Relaxed surfaces of SnTe (Pnma)

Miller indices refer to the conventional cell with roughly a = 12.3 Å, b = 4.5 Å, c = 4.7 Å. A slab's termination, or an adsorbate's site, needn't be the most stable one. Unless it was free, the lattice is the bulk crystal's, which may come from another functional.

A (100) slab (4 Sn and 4 Te atoms), relaxed in r2SCAN+rVV10:
8
Lattice="4.4286 0 0 0 4.7477 0 0 0 23.5945" pbc="T T F"
Sn 1.107 1.992 7.227
Te 3.321 4.711 7.326
Te 1.107 2.333 10.105
Sn 3.321 4.345 10.231
Sn 1.107 0.403 13.363
Te 3.321 2.414 13.489
Te 1.107 0.037 16.269
Sn 3.321 2.756 16.367
